Relaxed surfaces of ZrHf3N4 (Pm-3m)

Miller indices refer to the conventional cell with roughly a = 4.5 Å. A slab's termination, or an adsorbate's site, needn't be the most stable one. Unless it was free, the lattice is the bulk crystal's, which may come from another functional.

A (100) slab (9 Hf, 12 N and 3 Zr atoms), relaxed in r2SCAN with the first 8 atoms held:
24
Lattice="4.5408 0 0 0 4.5408 0 0 0 26.352" pbc="T T F"
Zr 0 0 12.041
N 2.27 0 12.041
N 0 2.27 12.041
Hf 2.27 2.27 12.041
N 0 0 14.311
Hf 2.27 0 14.311
Hf 0 2.27 14.311
N 2.27 2.27 14.311
N 2.27 0 7.452
N 0 2.27 7.452
Zr 0 0 7.614
Hf 2.27 2.27 7.639
N 0 0 9.759
Hf 2.27 0 9.806
Hf 0 2.27 9.806
N 2.27 2.27 9.764
Hf 2.27 2.27 16.545
Zr 0 0 16.556
N 2.27 0 16.588
N 0 2.27 16.588
Hf 2.27 0 18.715
Hf 0 2.27 18.715
N 0 0 18.945
N 2.27 2.27 18.89

A (310) slab (24 Hf, 32 N and 8 Zr atoms), relaxed in r2SCAN with the first 24 atoms held:
64
Lattice="4.5408 0 0 0 14.3593 0 0 0 25.7695" pbc="T T F"
Hf 0 4.308 11.09
N 2.27 4.308 11.09
Zr 0 11.487 11.09
N 2.27 11.487 11.09
N 0 2.154 11.808
Hf 2.27 2.154 11.808
N 0 9.334 11.808
Hf 2.27 9.334 11.808
Hf 0 0 12.526
N 2.27 0 12.526
Zr 0 7.18 12.526
N 2.27 7.18 12.526
N 0 5.026 13.244
Hf 2.27 5.026 13.244
N 0 12.205 13.244
Hf 2.27 12.205 13.244
Zr 0 2.872 13.962
N 2.27 2.872 13.962
Hf 0 10.052 13.962
N 2.27 10.052 13.962
N 0 0.718 14.68
Hf 2.27 0.718 14.68
N 0 7.898 14.68
Hf 2.27 7.898 14.68
N 0 0.54 7.499
N 0 7.798 7.533
Hf 2.27 0.582 7.643
Hf 2.27 7.765 7.652
N 2.27 5.756 8.172
N 2.27 12.939 8.206
Zr 0 5.756 8.332
Hf 0 12.934 8.38
N 0 3.627 8.942
N 0 10.79 8.87
Hf 2.27 3.689 8.995
Hf 2.27 10.872 9.017
Zr 0 1.54 9.532
Hf 0 8.737 9.536
N 2.27 1.441 9.614
N 2.27 8.627 9.606
N 0 6.491 10.372
Hf 2.27 6.471 10.401
N 0 13.691 10.384
Hf 2.27 13.652 10.411
Hf 0 5.728 15.38
N 2.27 5.704 15.394
Zr 0 12.917 15.388
N 2.27 12.89 15.382
Hf 2.27 3.48 16.244
N 0 3.569 16.17
N 0 10.746 16.17
Hf 2.27 10.661 16.239
Hf 0 1.332 16.755
N 2.27 1.409 16.832
Zr 0 8.508 16.786
N 2.27 8.581 16.847
Hf 2.27 6.437 17.407
Hf 2.27 13.633 17.404
N 0 6.442 17.598
N 0 13.674 17.651
Hf 0 11.656 18.112
Zr 0 4.432 18.162
N 2.27 4.443 18.237
N 2.27 11.631 18.218
